Relaxed structures from a DFT study of these cases:
- an O vacancy with added F near the interface of HfO2/SiO2 on Si0.75Ge0.25(001) strained to Si
- an O vacancy near the interface of HfO2/SiO2 on Si0.75Ge0.25(001) strained to Si

They can include metastable forms and reference structures, such as a clean host or a free molecule. Learned potentials proposed many of the starting structures, and made any amorphous part.

A periodic cell (FGe22H4Hf33O129Si100, net moment 1 μB), relaxed in HSE06:
289
Lattice="10.8885 0 0 0 10.8885 0 1.0626 -0.3853 38.1647" pbc="T T T"
O 2.839 2.757 0.103
Si 4.042 3.853 0.237
O 8.308 8.134 0.152
Si 9.473 9.265 0.213
Si 1.593 1.74 0.34
Si 1.995 7.061 0.298
Si 4.062 9.39 0.289
Si 7.201 6.982 0.413
Si 7.492 1.798 0.504
Si 9.127 3.562 0.504
Si 0.241 8.134 1.507
Si 8.508 0.046 1.641
Ge 2.821 0.052 1.557
Si 5.669 2.769 1.622
Si 3.063 5.505 1.639
Ge 5.578 8.177 1.637
Ge 8.294 5.386 1.745
Ge 0.057 2.747 1.771
Si 4.288 1.371 2.946
Ge 1.548 4.212 2.995
Si 9.805 6.787 2.964
Si 1.51 9.516 2.978
Ge 7.011 9.613 2.971
Si 6.904 4.087 3.143
Si 4.326 6.799 3.114
Si 9.756 1.286 3.18
Ge 8.396 8.158 4.342
Si 5.605 0.038 4.375
Ge 2.921 2.735 4.354
Si 8.336 2.709 4.426
Si 0.193 5.503 4.434
Si 2.903 8.195 4.369
Si 5.639 5.468 4.518
Si 0.248 10.837 4.472
Si 1.578 1.365 5.797
Si 6.965 1.364 5.75
Si 4.245 4.101 5.783
Si 9.725 4.092 5.774
Si 7.035 6.829 5.814
Si 1.556 6.85 5.751
Si 4.277 9.544 5.764
Si 9.729 9.517 5.774
Ge 8.345 0.003 7.135
Si 0.199 2.728 7.148
Ge 5.598 2.712 7.14
Si 2.956 0.041 7.154
Ge 2.892 5.478 7.157
Si 8.399 5.472 7.159
Ge 11.057 8.143 7.165
Si 5.653 8.192 7.152
Si 9.728 1.374 8.519
Si 1.527 4.096 8.54
Ge 6.988 4.12 8.526
Si 4.315 6.818 8.526
Ge 1.558 9.569 8.529
Si 4.277 1.364 8.581
Si 9.709 6.793 8.591
Si 6.995 9.532 8.555
Si 5.675 0.022 9.925
Si 11.024 0.002 9.897
Ge 8.35 2.711 9.938
Si 2.93 2.786 9.891
Si 11.078 5.437 9.935
Si 5.618 5.463 9.928
Ge 2.965 8.177 9.927
Si 8.35 8.182 9.932
Si 1.533 1.393 11.125
Si 4.295 4.107 11.34
Si 9.684 4.122 11.291
Si 1.563 6.8 11.278
Si 6.968 6.824 11.266
Si 9.689 9.543 11.336
Si 4.356 9.558 11.283
Si 6.991 1.345 11.371
Ge 2.933 0.098 12.504
Ge 11.029 2.647 12.541
Si 11.11 8.165 12.628
Si 5.641 2.72 12.738
Si 2.949 5.522 12.672
Ge 8.313 5.498 12.7
Ge 5.661 8.166 12.732
Si 8.316 -0.024 12.769
Ge 1.536 4.073 13.869
Si 1.618 9.578 13.868
Si 4.269 1.326 14.06
Si 9.744 1.298 14.062
Si 6.968 4.086 14.136
Si 9.753 6.888 14.052
Si 4.194 6.898 14.16
Ge 7.014 9.508 14.314
Si 2.614 2.493 15.212
Si 10.887 5.223 15.211
Si 0.515 0.149 15.301
Si 8.692 2.961 15.305
Si 3.248 8.766 15.334
Si 5.754 5.692 15.41
Si 5.047 10.409 15.374
Si 8.863 8.481 15.54
O 1.543 1.363 15.694
O 9.779 4.114 15.757
F 6.941 6.717 15.805
H 0.762 5.806 16.333
O 8.162 2.198 16.65
O 3.039 3.279 16.567
H 5.287 -0.058 16.784
O 2.493 8.652 16.818
O 11.229 10.272 16.752
O 5.113 5.379 16.869
O 8.909 8.064 17.142
Si 1.31 9.36 17.695
Si 2.58 3.359 18.112
O 6.466 3.528 18.057
Si 7.86 2.709 18.152
O 1.064 3.965 18.235
O 10.054 5.91 18.177
Si 5.306 4.625 18.278
Si 9.814 7.497 18.372
O 11.251 8.24 18.377
O 9.22 3.473 18.632
O 2.666 1.885 18.738
O 3.818 4.193 18.778
Si 10.502 4.481 18.81
O 2.002 10.237 18.864
O 7.474 1.49 19.115
O 5.934 5.553 19.448
Si 2.072 0.741 19.69
O 9.035 7.744 19.798
O 0.563 1.235 20.052
O 6.663 10.072 20.135
Si 7.53 0.542 20.409
O 10.714 4.702 20.383
O 9.121 0.246 20.614
O 2.936 0.584 21.038
Si 6.373 5.18 20.965
Si 10.388 1.016 21.22
O 7.814 4.527 21.247
Si 9.197 7.978 21.394
Hf 5.993 8.792 21.456
O 5.267 4.158 21.599
O 6.368 6.653 21.661
O 7.063 1.207 21.795
O 3.241 5.76 21.835
O 10.351 8.94 21.792
Hf 9.703 4.45 21.992
O 4.15 8.227 22.046
O 10.031 2.401 22.059
O 9.313 6.563 22.235
O 7.845 8.547 22.201
O 2.844 3.149 22.342
O 1.554 7.706 22.316
Si 3.878 4.37 22.361
O 11.043 0.272 22.503
Si 3.013 7.189 22.537
O 5.415 10.252 22.74
Hf 3.132 1.036 22.949
O 11.268 4.798 23.314
Hf 0.698 9.233 23.301
O 2.594 9.957 23.45
Hf 7.57 6.627 23.487
Hf 6.575 0.845 23.686
O 4.889 1.935 23.739
O 1.578 1.818 23.888
O 3.834 4.602 24.015
O 6.463 5.004 23.989
Hf 10.432 1.539 24.116
O 8.847 4.858 24.109
O 8.401 1.98 24.164
O 3.345 7.21 24.209
O 5.875 7.602 24.21
Hf 1.837 3.828 24.341
Hf 4.442 9.19 24.289
O 11.456 7.824 24.827
Hf 10.418 6.028 24.891
O 8.72 7.432 24.944
O 10.635 10.608 24.9
O 6.215 10.152 25.056
O 3.707 0.331 25.231
Hf 7.492 3.603 25.18
Hf 5.036 5.914 25.155
O 10.998 3.061 25.424
O 1.369 5.481 25.618
O 6.57 1.673 25.691
Hf 4.533 2.185 25.874
O 2.709 3.002 26.055
O 5.579 4.004 26.096
Hf 2.151 7.312 26.174
O 3.704 8.771 26.188
O 6.692 6.262 26.493
O 3.748 6.021 26.672
O 8.604 9.759 26.683
O 9.781 5.99 26.768
Hf 6.822 -0.251 26.917
Hf 8.296 7.573 26.945
O 1.453 0.766 27.021
O 1.277 9.114 27.036
Hf 10.523 10.42 26.954
O 7.98 3.747 27.074
Hf 3.016 10.465 27.074
O 9.925 1.448 27.207
Hf 0.932 2.703 27.323
O 4.689 0.89 27.511
O 6.5 8.816 27.724
Hf 6.506 4.911 28.061
O 1.937 6.893 28.23
O 9.971 7.926 28.182
O 7.257 1.132 28.345
O 10.382 3.906 28.363
Hf 8.869 2.49 28.543
O 2.237 3.776 28.482
O 4.904 3.672 28.631
Hf 3.374 5.46 28.655
O 8.021 6.166 28.708
Hf 9.953 5.85 28.908
O 5.213 6.389 29.009
O 2.768 9.709 29.036
O 10.618 10.319 29.032
Hf 0.828 8.502 29.139
Hf 5.592 1.873 29.365
O 0.917 1.859 29.521
O 7.294 3.456 29.572
Hf 5.764 8.326 29.553
O 5.401 10.476 29.812
O 3.726 1.499 30.059
O 11.061 6.927 30.273
O 9.263 1.861 30.43
Hf 2.352 2.961 30.364
O 2.89 5.095 30.537
O 7.375 8.207 30.536
Hf 10.889 0.475 30.745
Hf 3.606 10.358 30.685
O 9.539 4.637 30.916
O 0.898 9.347 31.046
O 4.409 8.474 31.058
O 5.851 2.484 31.406
Hf 7.925 3.229 31.561
O 1.943 0.835 31.762
O 1.06 3.675 31.824
Si 10.58 4.483 32.129
Si 7.712 8.397 32.101
O 3.507 3.376 32.222
O 7.07 4.911 32.245
Hf 11.158 7.853 32.304
O 9.877 0.086 32.438
O 2.396 7.202 32.421
O 9.17 7.835 32.358
O 7.465 9.941 32.483
Hf 2.514 5.176 32.618
Si 4.826 2.587 32.674
O 7.812 1.694 32.794
O 11.239 5.799 32.775
O 6.506 7.579 32.916
O 3.211 9.829 32.861
O 4.247 1.108 33.039
Si 8.409 0.236 33.088
O 4.731 5.942 33.103
Hf 4.054 7.942 33.124
Si 2.74 0.462 33.151
O 9.771 3.572 33.236
Si 6.378 5.93 33.252
O 5.424 3.298 34.013
O 11.184 8.701 34.097
O 1.916 0.771 34.465
O 2.439 5.189 34.578
O 8.262 0.052 34.709
O 7.186 5.832 34.664
Si 9.981 3.416 34.895
O 3.418 7.596 34.978
O 11.506 2.868 35.238
O 8.793 2.482 35.425
O 9.625 4.89 35.436
O 9.262 7.445 35.409
O 3.482 2.514 35.494
Si 5.106 2.772 35.539
Si 10.755 8.12 35.529
Si 1.951 1.939 35.598
Si 8.484 6.043 35.626
Si 2.442 6.436 35.6
Si 7.803 1.223 35.719
O 6.193 1.549 35.663
O 11.826 6.966 35.884
O 5.437 3.758 36.795
O 10.809 9.187 36.782
O 1.862 1.241 37.054
O 2.845 5.862 37.069
O 7.865 5.976 37.123
O 8.11 0.765 37.226
H 5.777 9.58 37.249
H 10.68 3.609 37.349
O 4.005 7.915 37.981

A periodic cell (FGe22H4Hf33O129Si100, charge -1), relaxed in HSE06:
289
Lattice="10.8885 0 0 0 10.8885 0 1.0626 -0.3853 38.1647" pbc="T T T"
O 2.813 2.766 0.094
O 8.281 8.141 0.136
Si 4.02 3.856 0.242
Si 9.451 9.267 0.214
Si 1.572 1.744 0.347
Si 1.969 7.064 0.307
Si 4.03 9.395 0.291
Si 7.177 6.987 0.412
Si 7.468 1.8 0.513
Si 9.099 3.566 0.508
Si 0.211 8.137 1.515
Si 8.484 0.047 1.647
Ge 2.796 0.058 1.563
Si 5.642 2.773 1.629
Si 3.039 5.509 1.645
Ge 5.551 8.183 1.633
Ge 8.268 5.393 1.746
Ge 10.921 2.755 1.771
Si 4.257 1.38 2.955
Ge 1.518 4.22 3.001
Si 9.771 6.794 2.973
Si 1.479 9.526 2.983
Ge 6.979 9.618 2.976
Si 6.876 4.098 3.146
Si 4.299 6.811 3.118
Si 9.73 1.296 3.183
Si 5.572 0.046 4.38
Ge 2.888 2.743 4.363
Si 8.308 2.72 4.43
Si 0.16 5.512 4.441
Si 2.873 8.206 4.374
Ge 8.357 8.163 4.354
Si 0.218 -0.04 4.479
Si 5.612 5.481 4.522
Si 1.543 1.377 5.812
Si 6.932 1.378 5.751
Si 4.214 4.117 5.783
Si 9.691 4.104 5.785
Si 6.996 6.84 5.838
Si 1.521 6.864 5.754
Si 9.693 9.528 5.773
Si 4.24 9.558 5.773
Ge 8.307 0.013 7.132
Ge 5.567 2.73 7.139
Si 2.921 0.053 7.169
Si 11.051 2.743 7.166
Ge 2.859 5.491 7.156
Si 8.368 5.482 7.177
Si 5.605 8.208 7.173
Ge 11.019 8.158 7.166
Si 9.68 1.382 8.524
Si 1.498 4.12 8.548
Ge 6.947 4.132 8.54
Si 4.253 6.836 8.544
Ge 1.509 9.584 8.538
Si 4.246 1.389 8.584
Si 9.682 6.811 8.604
Si 6.959 9.552 8.562
Si 10.971 0.012 9.908
Si 5.641 0.052 9.929
Si 2.902 2.811 9.899
Si 5.573 5.487 9.931
Si 8.311 8.198 9.936
Ge 8.305 2.711 9.95
Si 11.064 5.466 9.954
Ge 2.878 8.18 9.953
Si 1.491 1.414 11.112
Si 4.301 9.576 11.246
Si 9.658 4.134 11.265
Si 6.93 6.839 11.265
Si 6.948 1.36 11.409
Si 4.257 4.142 11.355
Si 1.492 6.829 11.374
Si 9.646 9.543 11.357
Ge 2.882 0.106 12.475
Ge 11.012 2.686 12.533
Ge 8.318 5.52 12.664
Si 2.951 5.567 12.726
Si 10.961 8.147 12.743
Ge 5.611 8.217 12.69
Si 8.274 -0.034 12.794
Si 5.613 2.776 12.762
Si 1.575 9.585 13.85
Ge 1.47 4.149 13.887
Si 9.716 1.328 14.036
Si 4.197 1.369 14.014
Si 6.968 4.167 14.134
Si 4.265 6.927 14.202
Si 9.471 6.964 14.194
Ge 6.934 9.502 14.31
Si 2.568 2.541 15.177
Si 10.778 5.313 15.183
Si 0.502 0.199 15.265
Si 8.673 2.994 15.282
Si 3.217 8.791 15.316
Si 4.976 10.473 15.33
Si 6.053 5.954 15.429
O 1.509 1.412 15.707
O 9.762 4.127 15.772
Si 7.662 7.762 15.899
H 0.694 5.875 16.292
O 3.097 3.28 16.527
O 8.171 2.203 16.63
H 5.217 0.041 16.726
O 11.143 10.287 16.684
O 2.418 8.67 16.786
O 5.373 5.518 16.879
F 6.497 8.327 16.97
O 8.825 7.776 17.12
Si 1.22 9.379 17.633
Si 7.926 2.694 18.143
Si 2.68 3.37 18.076
O 6.565 3.561 18.111
O 1.16 3.951 18.243
Si 5.424 4.693 18.241
O 10.143 5.851 18.261
O 11.147 8.28 18.332
Si 9.775 7.42 18.352
O 9.316 3.399 18.639
O 2.76 1.904 18.741
O 3.921 4.236 18.692
Si 10.592 4.414 18.827
O 1.916 10.277 18.801
O 7.527 1.469 19.103
O 5.987 5.578 19.482
Si 2.091 0.758 19.64
O 9.04 7.678 19.821
O 0.608 1.308 20.053
O 6.73 10.051 20.142
Si 7.587 0.528 20.395
O 10.789 4.597 20.416
O 9.18 0.24 20.617
O 2.948 0.547 20.995
Si 6.404 5.151 20.977
Si 10.444 1.018 21.212
O 7.846 4.502 21.272
Si 9.219 7.937 21.401
Hf 6.036 8.749 21.416
O 5.295 4.122 21.602
O 6.386 6.61 21.706
O 7.11 1.191 21.785
O 3.27 5.732 21.837
O 10.355 8.917 21.816
Hf 9.738 4.425 21.992
O 10.057 2.371 22.094
O 4.194 8.197 22.072
O 7.863 8.501 22.21
O 2.858 3.125 22.322
O 9.352 6.532 22.266
O 1.591 7.69 22.301
Si 3.902 4.337 22.353
O 11.122 0.257 22.48
Si 3.045 7.161 22.536
O 5.48 10.198 22.72
Hf 3.131 1.012 22.898
O 11.294 4.781 23.328
Hf 0.732 9.212 23.288
O 2.635 9.937 23.436
Hf 7.589 6.59 23.498
Hf 6.599 0.815 23.659
O 4.894 1.878 23.709
O 1.61 1.801 23.895
O 3.858 4.556 24.013
O 6.483 4.962 24.004
Hf 10.46 1.515 24.105
O 8.868 4.83 24.135
O 8.426 1.944 24.178
O 3.364 7.17 24.21
O 5.899 7.559 24.246
Hf 1.858 3.806 24.345
Hf 4.48 9.153 24.269
O 11.486 7.802 24.818
Hf 10.437 6.011 24.891
O 10.66 10.58 24.888
O 8.741 7.412 24.955
O 6.232 10.126 25.049
O 3.722 0.302 25.246
Hf 7.515 3.569 25.186
Hf 5.053 5.875 25.162
O 11.017 3.029 25.424
O 1.384 5.456 25.629
O 6.577 1.646 25.675
Hf 4.541 2.149 25.847
O 2.725 2.983 26.065
O 5.596 3.97 26.113
Hf 2.172 7.289 26.171
O 3.719 8.745 26.177
O 6.709 6.236 26.505
O 3.765 5.994 26.678
O 8.622 9.738 26.681
O 9.8 5.971 26.773
Hf 6.842 -0.268 26.903
Hf 8.311 7.549 26.946
Hf 10.542 10.399 26.944
O 1.468 0.743 27.023
O 1.293 9.092 27.035
O 7.995 3.722 27.084
Hf 3.035 10.441 27.065
O 9.939 1.424 27.208
Hf 0.948 2.681 27.321
O 4.7 0.885 27.513
O 6.508 8.808 27.724
Hf 6.519 4.888 28.067
O 1.954 6.876 28.232
O 9.984 7.907 28.186
O 7.266 1.112 28.34
O 10.395 3.882 28.366
Hf 8.882 2.466 28.543
O 2.245 3.76 28.487
O 4.911 3.67 28.657
Hf 3.39 5.44 28.66
O 8.037 6.141 28.715
Hf 9.969 5.827 28.906
O 5.225 6.379 29.014
O 2.784 9.686 29.037
O 10.632 10.3 29.028
Hf 0.842 8.481 29.136
Hf 5.597 1.854 29.36
O 0.925 1.839 29.525
Hf 5.768 8.317 29.549
O 7.303 3.429 29.574
O 5.407 10.468 29.819
O 3.731 1.485 30.061
O 11.074 6.908 30.274
O 9.272 1.839 30.433
Hf 2.357 2.945 30.366
O 2.891 5.082 30.542
O 7.38 8.199 30.531
Hf 10.895 0.455 30.743
Hf 3.61 10.345 30.686
O 9.546 4.617 30.915
O 0.906 9.329 31.046
O 4.417 8.463 31.062
O 5.855 2.467 31.409
Hf 7.93 3.21 31.56
O 1.948 0.817 31.763
O 1.064 3.657 31.829
Si 10.584 4.465 32.131
Si 7.716 8.38 32.097
O 3.51 3.361 32.223
O 7.071 4.894 32.24
O 9.173 7.813 32.349
Hf 11.163 7.837 32.303
O 9.882 0.067 32.44
O 2.398 7.188 32.422
O 7.472 9.921 32.489
Hf 2.517 5.16 32.621
Si 4.83 2.573 32.675
O 7.817 1.675 32.791
O 11.242 5.783 32.776
O 6.509 7.561 32.908
O 3.214 9.815 32.866
O 4.25 1.093 33.041
Si 8.416 0.218 33.092
O 4.732 5.927 33.1
Hf 4.056 7.927 33.124
Si 2.743 0.448 33.154
O 9.768 3.56 33.237
Si 6.379 5.912 33.247
O 5.423 3.288 34.013
O 11.177 8.693 34.092
O 1.913 0.76 34.464
O 2.442 5.181 34.581
O 8.261 0.042 34.713
O 7.184 5.817 34.659
Si 9.976 3.407 34.898
O 3.419 7.585 34.977
O 11.502 2.859 35.232
O 8.785 2.473 35.42
O 9.62 4.883 35.434
O 9.256 7.435 35.399
O 3.477 2.504 35.487
Si 5.1 2.764 35.542
Si 10.748 8.115 35.527
Si 1.946 1.929 35.598
Si 8.479 6.036 35.627
Si 2.439 6.429 35.604
Si 7.796 1.214 35.722
O 6.186 1.539 35.658
O 11.821 6.96 35.871
O 5.426 3.752 36.795
O 10.798 9.181 36.778
O 1.85 1.234 37.052
O 2.83 5.861 37.075
O 7.852 5.974 37.117
O 8.098 0.763 37.229
H 5.737 9.585 37.245
H 10.644 3.602 37.344
O 3.97 7.922 37.981

A periodic cell (FGe22H4Hf33O129Si100, net moment 1 μB), relaxed in HSE06:
289
Lattice="10.8885 0 0 0 10.8885 0 1.0626 -0.3853 38.1647" pbc="T T T"
O 2.834 2.772 0.105
O 8.304 8.146 0.149
Si 4.041 3.863 0.233
Si 9.473 9.274 0.207
Si 1.592 1.75 0.341
Si 1.995 7.072 0.298
Si 4.06 9.402 0.283
Si 7.199 6.991 0.407
Si 7.492 1.806 0.504
Si 9.125 3.572 0.5
Si 0.239 8.146 1.505
Ge 2.822 0.065 1.553
Si 8.511 0.057 1.641
Si 5.668 2.783 1.62
Si 3.066 5.518 1.639
Ge 5.577 8.19 1.63
Ge 8.294 5.397 1.74
Ge 0.056 2.762 1.768
Si 4.285 1.387 2.943
Ge 1.545 4.228 2.992
Si 9.801 6.8 2.96
Si 1.508 9.533 2.974
Ge 7.008 9.625 2.968
Si 6.903 4.105 3.14
Si 4.326 6.817 3.113
Si 9.756 1.303 3.179
Ge 8.392 8.169 4.34
Si 5.602 0.055 4.371
Si 8.335 2.728 4.424
Ge 2.918 2.751 4.351
Si 0.189 5.521 4.431
Si 2.902 8.215 4.367
Si 0.25 -0.032 4.471
Si 5.642 5.489 4.517
Si 6.96 1.385 5.744
Si 1.551 6.873 5.745
Si 1.576 1.386 5.801
Si 4.244 4.122 5.774
Si 9.721 4.113 5.775
Si 7.034 6.847 5.825
Si 9.725 9.534 5.763
Si 4.272 9.567 5.763
Ge 8.34 0.019 7.119
Ge 5.595 2.735 7.134
Ge 2.89 5.5 7.143
Si 2.956 0.065 7.161
Si 11.084 2.753 7.151
Si 8.4 5.486 7.172
Si 5.648 8.22 7.155
Ge 11.053 8.168 7.16
Si 9.716 1.388 8.504
Si 1.532 4.128 8.535
Ge 6.979 4.131 8.536
Si 4.303 6.84 8.516
Ge 1.549 9.594 8.529
Si 4.278 1.396 8.585
Si 9.712 6.822 8.593
Si 6.991 9.567 8.555
Si 11.012 0.034 9.893
Si 5.679 0.063 9.934
Ge 8.336 2.699 9.941
Si 2.933 2.824 9.895
Si 5.603 5.49 9.919
Si 11.095 5.476 9.937
Ge 2.951 8.196 9.923
Si 8.342 8.21 9.925
Si 1.525 1.431 11.112
Si 9.693 4.129 11.24
Si 6.949 6.856 11.247
Si 1.574 6.829 11.313
Si 4.346 9.588 11.257
Si 9.679 9.569 11.33
Si 6.982 1.361 11.428
Si 4.291 4.148 11.353
Ge 2.928 0.132 12.473
Ge 11.035 2.699 12.535
Ge 8.316 5.505 12.626
Si 11.087 8.205 12.637
Si 2.979 5.572 12.724
Ge 5.639 8.206 12.713
Si 8.323 -0.036 12.817
Si 5.651 2.798 12.775
Si 1.616 9.623 13.847
Ge 1.511 4.144 13.886
Si 4.245 1.379 14.023
Si 9.737 1.357 14.044
Si 9.69 6.891 13.971
Si 6.995 4.202 14.16
Si 4.256 6.945 14.218
Ge 6.979 9.473 14.338
Si 2.599 2.536 15.206
Si 10.83 5.302 15.226
Si 0.508 0.214 15.261
Si 8.686 3.011 15.303
Si 3.212 8.803 15.341
Si 4.996 10.47 15.356
Si 5.981 5.923 15.491
O 1.534 1.408 15.706
O 9.774 4.154 15.782
Si 7.357 7.828 16.17
H 0.706 5.911 16.331
O 8.171 2.21 16.631
O 3.083 3.291 16.555
H 5.255 0.049 16.744
O 11.122 10.296 16.663
O 2.383 8.671 16.787
O 5.271 5.461 16.904
O 8.673 7.73 17.146
F 6.258 8.403 17.212
Si 1.17 9.373 17.63
Si 2.634 3.343 18.105
O 6.526 3.532 18.088
Si 7.896 2.676 18.154
O 1.118 3.945 18.242
O 10.082 5.835 18.23
Si 5.374 4.643 18.28
O 11.053 8.267 18.251
Si 9.7 7.394 18.362
O 9.279 3.39 18.648
O 2.694 1.856 18.713
O 3.881 4.182 18.748
Si 10.551 4.41 18.84
O 1.846 10.24 18.822
O 7.49 1.44 19.088
O 5.969 5.549 19.481
Si 2.041 0.73 19.657
O 8.988 7.67 19.818
O 0.565 1.294 20.058
O 6.694 10.036 20.139
Si 7.548 0.513 20.399
O 10.756 4.622 20.415
O 9.141 0.233 20.61
O 2.912 0.532 20.998
Si 6.392 5.146 20.99
Si 10.4 1.009 21.223
O 7.832 4.489 21.26
Si 9.193 7.938 21.405
Hf 6.009 8.751 21.443
O 5.28 4.12 21.607
O 6.382 6.614 21.696
O 7.073 1.186 21.78
O 3.253 5.724 21.834
O 10.355 8.903 21.773
Hf 9.715 4.421 22.011
O 10.03 2.372 22.09
O 4.166 8.19 22.051
O 7.851 8.515 22.219
O 2.848 3.113 22.32
O 9.322 6.532 22.258
O 1.568 7.675 22.302
Si 3.885 4.331 22.358
O 11.065 0.243 22.488
Si 3.024 7.154 22.534
O 5.435 10.209 22.726
Hf 3.121 1.002 22.91
O 11.279 4.777 23.325
Hf 0.706 9.199 23.284
O 2.603 9.927 23.433
Hf 7.574 6.599 23.512
Hf 6.579 0.813 23.669
O 4.88 1.885 23.716
O 1.588 1.789 23.883
O 3.838 4.555 24.014
O 6.468 4.967 23.996
Hf 10.439 1.505 24.119
O 8.854 4.828 24.128
O 8.406 1.941 24.171
O 3.349 7.171 24.206
O 5.879 7.567 24.232
Hf 1.841 3.796 24.346
Hf 4.45 9.157 24.281
O 11.469 7.793 24.817
Hf 10.424 6.003 24.9
O 10.643 10.57 24.893
O 8.732 7.411 24.958
O 6.217 10.125 25.048
O 3.705 0.294 25.231
Hf 7.495 3.567 25.185
Hf 5.037 5.875 25.16
O 11.004 3.025 25.424
O 1.373 5.449 25.628
O 6.563 1.643 25.677
Hf 4.528 2.147 25.854
O 2.709 2.973 26.06
O 5.578 3.968 26.102
Hf 2.157 7.283 26.174
O 3.705 8.741 26.181
O 6.698 6.23 26.495
O 3.752 5.993 26.676
O 8.605 9.736 26.683
O 9.788 5.965 26.777
Hf 6.823 10.613 26.909
O 1.453 0.738 27.021
Hf 8.299 7.548 26.953
O 1.278 9.086 27.034
Hf 10.526 10.392 26.951
O 7.981 3.719 27.078
Hf 3.018 10.437 27.068
O 9.926 1.42 27.203
Hf 0.936 2.676 27.327
O 4.686 0.872 27.506
O 6.499 8.795 27.722
Hf 6.509 4.887 28.066
O 1.942 6.87 28.231
O 9.972 7.904 28.186
O 7.254 1.109 28.338
O 10.383 3.878 28.365
Hf 8.87 2.462 28.541
O 2.238 3.755 28.486
O 4.904 3.66 28.647
Hf 3.379 5.437 28.66
O 8.024 6.141 28.714
Hf 9.957 5.823 28.911
O 5.216 6.372 29.011
O 2.771 9.684 29.034
O 10.621 10.297 29.031
Hf 0.832 8.478 29.137
Hf 5.59 1.851 29.361
O 0.919 1.836 29.522
O 7.296 3.43 29.571
Hf 5.764 8.31 29.553
O 5.399 10.459 29.811
O 3.726 1.479 30.06
O 11.065 6.906 30.274
O 9.264 1.836 30.431
Hf 2.352 2.941 30.367
O 2.887 5.078 30.542
O 7.378 8.198 30.533
Hf 10.89 0.453 30.744
Hf 3.602 10.339 30.683
O 9.542 4.616 30.915
O 0.904 9.328 31.044
O 4.41 8.456 31.058
O 5.853 2.462 31.406
Hf 7.926 3.208 31.56
O 1.944 0.817 31.764
O 1.061 3.654 31.829
Si 10.582 4.464 32.13
Si 7.714 8.381 32.1
O 3.509 3.359 32.223
O 7.071 4.892 32.243
Hf 11.161 7.834 32.301
O 9.88 0.067 32.441
O 2.398 7.184 32.422
O 9.172 7.816 32.355
O 7.468 9.922 32.492
Hf 2.515 5.158 32.622
Si 4.829 2.57 32.674
O 7.815 1.677 32.797
O 11.241 5.781 32.776
O 6.507 7.56 32.909
O 3.213 9.813 32.862
O 4.249 1.093 33.045
Si 8.413 0.219 33.092
O 4.732 5.925 33.105
Hf 4.057 7.926 33.121
Si 2.742 0.446 33.153
O 9.77 3.558 33.238
Si 6.38 5.912 33.249
O 5.427 3.286 34.01
O 11.187 8.689 34.092
O 1.919 0.76 34.468
O 2.439 5.181 34.583
O 8.264 0.042 34.716
O 7.189 5.82 34.661
Si 9.981 3.407 34.896
O 3.421 7.588 34.978
O 11.507 2.859 35.237
O 8.793 2.475 35.429
O 9.627 4.882 35.437
O 9.264 7.438 35.406
O 3.484 2.507 35.494
Si 5.108 2.766 35.537
Si 10.757 8.115 35.526
Si 1.953 1.932 35.596
Si 8.487 6.037 35.623
Si 2.443 6.431 35.601
Si 7.803 1.216 35.721
O 6.193 1.542 35.667
O 11.828 6.963 35.887
O 5.438 3.758 36.79
O 10.809 9.188 36.775
O 1.863 1.24 37.056
O 2.847 5.865 37.074
O 7.866 5.978 37.12
O 8.108 0.764 37.231
H 5.773 9.591 37.242
H 10.679 3.618 37.345
O 4.002 7.928 37.978
